Relaxed structures: P4/nmm InBi(001) on Fm-3m TiC(100)

2 cells of InBi(001) on 5 of TiC(100), with [1-10] along [01-3]; the film is strained by −0.6% and −0.6% in the plane and +1.5% along its normal. The learned potential PET-MAD placed the film on the substrate, for up to three pairs of terminations. DFT then relaxed up to 6 Å on each side of the interface, with the rest of the substrate held and the rest of the film rigid, and the same atoms of each slab alone.

The interface (12 Bi, 30 C, 12 In and 30 Ti atoms), relaxed in r2SCAN+rVV10:
84
Lattice="3.0589 6.1178 0 -6.1178 3.0589 0 0 0 40.96" pbc="T T F"
C -0.001 0 6.718
C -3.06 3.059 6.718
C -0.001 3.059 6.718
C -3.06 6.118 6.718
C -0.001 6.118 6.718
Ti -1.531 1.53 6.819
Ti -4.59 4.589 6.819
Ti -1.531 4.589 6.819
Ti 1.528 4.589 6.819
Ti -1.531 7.648 6.819
Ti -0.001 0.002 8.908
C -1.531 1.529 8.891
Ti -3.06 3.061 8.908
Ti -0.001 3.061 8.908
C -4.59 4.588 8.891
C -1.531 4.588 8.891
C 1.528 4.588 8.891
Ti -3.06 6.12 8.908
Ti -0.001 6.12 8.908
C -1.531 7.647 8.891
C -3.059 3.058 11.044
C 0 3.058 11.044
C -3.059 6.117 11.044
C 0 6.117 11.044
C 3.059 6.117 11.044
Ti -1.531 1.532 11.052
Ti -4.589 4.591 11.052
Ti -1.531 4.591 11.052
Ti 1.528 4.591 11.052
Ti -1.53 7.65 11.052
Ti -0.001 0.003 13.206
C -1.528 1.531 13.22
Ti -3.059 3.06 13.202
Ti 0 3.059 13.205
C -4.592 4.588 13.22
C -1.531 4.591 13.22
C 1.529 4.589 13.224
Ti -3.058 6.119 13.205
Ti -0.002 6.119 13.205
C -1.529 7.645 13.22
Ti 1.529 4.589 15.349
Ti -1.534 1.53 15.354
C -3.06 3.059 15.365
C 0.003 3.063 15.388
Ti -4.585 4.59 15.353
Ti -1.529 4.585 15.353
C -3.064 6.122 15.387
C 0.003 6.114 15.388
C 3.054 6.114 15.388
Ti -1.531 7.652 15.353
C -1.522 1.537 17.534
Ti -0.014 3.039 17.459
Ti -6.105 3.079 17.459
Ti -3.06 3.059 17.452
C -4.596 4.582 17.535
C -1.536 4.597 17.535
Ti -3.039 6.105 17.459
Ti -0.021 6.131 17.459
C -1.524 7.64 17.535
C 1.528 4.59 17.569
Bi 1.532 4.567 19.995
Bi -3.065 3.05 20.381
In 0.765 6.824 22.049
In -0.725 3.794 22.064
In -3.845 5.362 22.083
In -2.324 8.36 22.066
Bi -0.017 1.473 23.963
Bi -1.522 6.071 23.962
Bi -3.064 3.013 25.476
Bi 1.525 4.543 25.476
In -0.772 3.78 27.384
In -3.831 5.309 27.389
In 0.758 6.838 27.389
In -2.301 8.368 27.384
Bi -0.008 1.484 29.297
Bi -1.537 6.073 29.297
Bi -3.062 3.013 30.661
Bi 1.526 4.542 30.661
In -0.771 3.785 32.552
In -3.82 5.314 32.557
In 0.769 6.843 32.557
In -2.301 8.373 32.552
Bi 0.002 1.495 34.366
Bi -1.528 6.083 34.366

The strained slab of P4/nmm InBi(001) alone (12 Bi and 12 In atoms), relaxed in r2SCAN+rVV10:
24
Lattice="3.0589 6.1178 0 -6.1178 3.0589 0 0 0 28" pbc="T T F"
Bi -3.032 3.041 6.907
Bi 1.556 4.571 6.907
In -0.739 3.79 8.682
In -3.824 5.323 8.681
In 0.764 6.852 8.681
In -2.269 8.379 8.682
Bi -0.002 1.484 10.595
Bi -1.531 6.072 10.595
Bi -3.061 3.012 12.085
Bi 1.528 4.542 12.085
In -0.769 3.779 13.993
In -3.828 5.307 13.999
In 0.761 6.837 13.999
In -2.298 8.367 13.993
Bi -0.005 1.483 15.906
Bi -1.534 6.072 15.906
Bi -3.059 3.012 17.271
Bi 1.529 4.541 17.271
In -0.768 3.784 19.161
In -3.817 5.313 19.167
In 0.772 6.842 19.167
In -2.298 8.372 19.161
Bi 0.005 1.494 20.976
Bi -1.525 6.082 20.976
